Relaxed structures: Pm-3m TiTc(110) on I4/mcm Hf2Ge(211)

6 cells of TiTc(110) on 2 of Hf2Ge(211), with [1-10] along [11-3]; the film is strained by +5.0% and +4.3% in the plane and −4.8% along its normal. The learned potential PET-MAD placed the film on the substrate, for up to three pairs of terminations. DFT then relaxed up to 6 Å on each side of the interface, with the rest of the substrate held and the rest of the film rigid, and the same atoms of each slab alone.

The interface (20 Ge, 40 Hf, 36 Tc and 36 Ti atoms), relaxed in r2SCAN+rVV10:
132
Lattice="3.8817 8.2919 0 -10.683 0 0 0 0 38.4" pbc="T T F"
Ge -6.037 1.463 7.347
Ge -0.696 1.463 7.347
Hf -3.487 5.146 7.841
Hf 1.855 5.146 7.841
Hf -6.266 7.273 8.104
Hf -0.924 7.273 8.104
Hf -8.806 1.94 8.212
Hf -3.464 1.94 8.212
Hf -6.259 3.979 8.533
Hf -0.917 3.979 8.533
Ge -3.555 7.856 8.568
Ge 1.787 7.856 8.568
Ge -4.869 5.925 10.06
Ge 0.473 5.925 10.06
Hf -6.027 1.394 10.267
Hf -0.685 1.394 10.267
Hf -8.824 3.535 10.593
Hf -3.482 3.535 10.593
Hf -7.547 6.423 10.729
Hf -2.205 6.423 10.729
Hf -8.848 0.246 11.028
Hf -3.507 0.246 11.028
Ge -6.154 4.028 11.33
Ge -0.813 4.028 11.33
Ge -7.448 2.13 12.596
Ge -2.107 2.13 12.596
Hf -4.739 5.916 12.84
Hf 0.602 5.916 12.84
Hf -2.19 8.032 13.149
Hf 3.152 8.032 13.149
Hf -4.778 2.624 13.327
Hf 0.564 2.624 13.327
Hf -7.569 4.74 13.636
Hf -2.228 4.74 13.636
Ge -8.742 0.235 13.88
Ge -3.401 0.235 13.88
Ge -6.158 6.636 15.164
Ge -0.812 6.638 15.196
Hf -7.351 2.119 15.402
Hf -2.009 2.107 15.435
Hf -4.782 4.248 15.727
Hf 0.563 4.246 15.709
Hf -3.488 7.144 15.898
Hf 1.848 7.13 15.885
Hf -10.165 0.965 16.187
Hf -4.822 0.964 16.188
Ge -7.439 4.715 16.393
Ge -2.097 4.743 16.409
Ge -8.765 2.807 17.759
Ge -3.441 2.833 17.774
Hf -6.067 6.62 17.991
Hf -0.741 6.607 18.168
Hf -2.149 0.437 18.332
Hf -7.516 0.347 18.421
Hf -0.756 3.353 18.426
Hf -6.06 3.479 18.514
Hf -3.434 5.467 18.635
Hf 1.945 5.431 18.669
Ge -10.232 0.886 18.962
Ge -4.919 0.931 18.984
Tc -3.861 3.033 20.445
Ti -9.245 3.014 20.692
Tc -6.955 4.572 20.731
Tc -2.088 7.281 20.65
Tc -8.806 0.292 20.849
Tc -1.029 1.741 20.775
Tc 0.737 5.941 20.795
Ti 3.234 7.318 20.83
Ti -1.586 4.605 20.863
Ti -3.438 0.311 21.005
Ti -6.432 1.717 20.968
Ti -4.652 5.947 20.954
Tc -0.077 3.795 22.815
Tc -3.022 5.176 22.835
Ti 2.312 5.155 22.844
Tc -4.938 1.069 22.867
Ti 0.415 1.059 22.907
Tc -7.891 2.438 22.855
Ti -2.524 2.464 22.884
Ti -5.417 3.79 22.866
Tc -5.949 6.564 22.883
Ti -0.598 6.563 22.879
Ti -3.45 7.924 22.913
Tc 1.878 7.958 22.892
Tc -8.836 0.355 24.939
Tc -1.076 1.754 24.937
Tc -3.982 3.124 24.93
Ti 1.346 3.135 24.946
Tc -6.889 4.5 24.924
Ti -1.549 4.507 24.945
Tc 0.871 5.885 24.926
Tc -2.043 7.267 24.945
Ti -3.504 0.36 24.964
Ti -6.419 1.748 24.967
Ti -4.457 5.875 24.961
Ti 3.293 7.263 24.974
Tc -4.951 1.051 27.01
Ti 0.389 1.051 27
Tc -7.865 2.433 27.01
Ti -2.525 2.433 27
Ti -5.439 3.815 27
Tc -0.096 3.815 27.01
Tc -3.01 5.197 27.01
Ti 2.33 5.197 27
Tc -5.924 6.579 27.01
Ti -0.584 6.579 27
Ti -3.499 7.961 27
Tc 1.845 7.961 27.01
Tc -8.832 0.361 29.098
Ti -3.49 0.361 29.093
Ti -6.404 1.743 29.093
Tc -1.063 1.743 29.098
Tc -3.977 3.125 29.098
Ti 1.365 3.125 29.093
Tc -6.891 4.507 29.098
Ti -1.55 4.507 29.093
Ti -4.463 5.889 29.093
Tc 0.878 5.889 29.098
Tc -2.036 7.271 29.098
Ti 3.305 7.271 29.093
Ti 0.395 1.048 31.05
Tc -4.944 1.056 31.081
Tc -7.858 2.438 31.081
Ti -2.519 2.43 31.05
Ti -5.434 3.812 31.05
Tc -0.089 3.82 31.081
Tc -3.003 5.202 31.081
Ti 2.336 5.194 31.05
Tc -5.917 6.584 31.081
Ti -0.579 6.576 31.05
Ti -3.493 7.958 31.05
Tc 1.852 7.966 31.081

The strained slab of Pm-3m TiTc(110) alone (36 Tc and 36 Ti atoms), relaxed in r2SCAN+rVV10:
72
Lattice="3.8817 8.2919 0 -10.683 0 0 0 0 24" pbc="T T F"
Tc -8.843 0.373 6.859
Ti -3.505 0.368 6.921
Ti -6.419 1.752 6.921
Tc -1.075 1.755 6.859
Tc -3.987 3.137 6.859
Ti 1.349 3.132 6.921
Tc -6.905 4.52 6.86
Ti -1.562 4.517 6.921
Ti -4.477 5.893 6.921
Tc 0.865 5.902 6.86
Tc -2.05 7.285 6.859
Ti 3.292 7.279 6.921
Tc -4.962 1.06 8.875
Ti 0.38 1.061 8.875
Tc -7.876 2.442 8.875
Ti -2.534 2.444 8.875
Ti -5.448 3.824 8.875
Tc -0.107 3.825 8.875
Tc -3.021 5.207 8.875
Ti 2.321 5.206 8.875
Tc -5.935 6.589 8.875
Ti -0.593 6.589 8.876
Ti -3.507 7.971 8.875
Tc 1.834 7.971 8.875
Tc -8.847 0.369 10.977
Ti -3.506 0.369 10.985
Ti -6.42 1.751 10.985
Tc -1.078 1.751 10.977
Tc -3.992 3.133 10.978
Ti 1.349 3.133 10.985
Tc -6.907 4.516 10.978
Ti -1.565 4.515 10.985
Ti -4.479 5.896 10.985
Tc 0.863 5.898 10.978
Tc -2.052 7.279 10.977
Ti 3.29 7.279 10.985
Tc -4.963 1.06 13.035
Ti 0.377 1.06 13.025
Tc -7.877 2.442 13.035
Ti -2.537 2.443 13.025
Ti -5.451 3.825 13.025
Tc -0.108 3.824 13.035
Tc -3.022 5.206 13.035
Ti 2.318 5.206 13.025
Tc -5.936 6.588 13.035
Ti -0.596 6.588 13.025
Ti -3.51 7.97 13.025
Tc 1.833 7.97 13.035
Tc -8.843 0.371 15.123
Ti -3.502 0.37 15.118
Ti -6.416 1.752 15.118
Tc -1.074 1.753 15.123
Tc -3.988 3.135 15.123
Ti 1.353 3.134 15.118
Tc -6.902 4.517 15.123
Ti -1.561 4.516 15.118
Ti -4.475 5.898 15.118
Tc 0.867 5.899 15.123
Tc -2.047 7.281 15.123
Ti 3.294 7.28 15.118
Tc -4.955 1.065 17.106
Ti 0.383 1.058 17.075
Tc -7.869 2.447 17.106
Ti -2.531 2.439 17.075
Ti -5.445 3.822 17.075
Tc -0.1 3.829 17.106
Tc -3.014 5.211 17.106
Ti 2.324 5.204 17.075
Tc -5.928 6.593 17.106
Ti -0.59 6.585 17.075
Ti -3.504 7.968 17.075
Tc 1.841 7.975 17.106
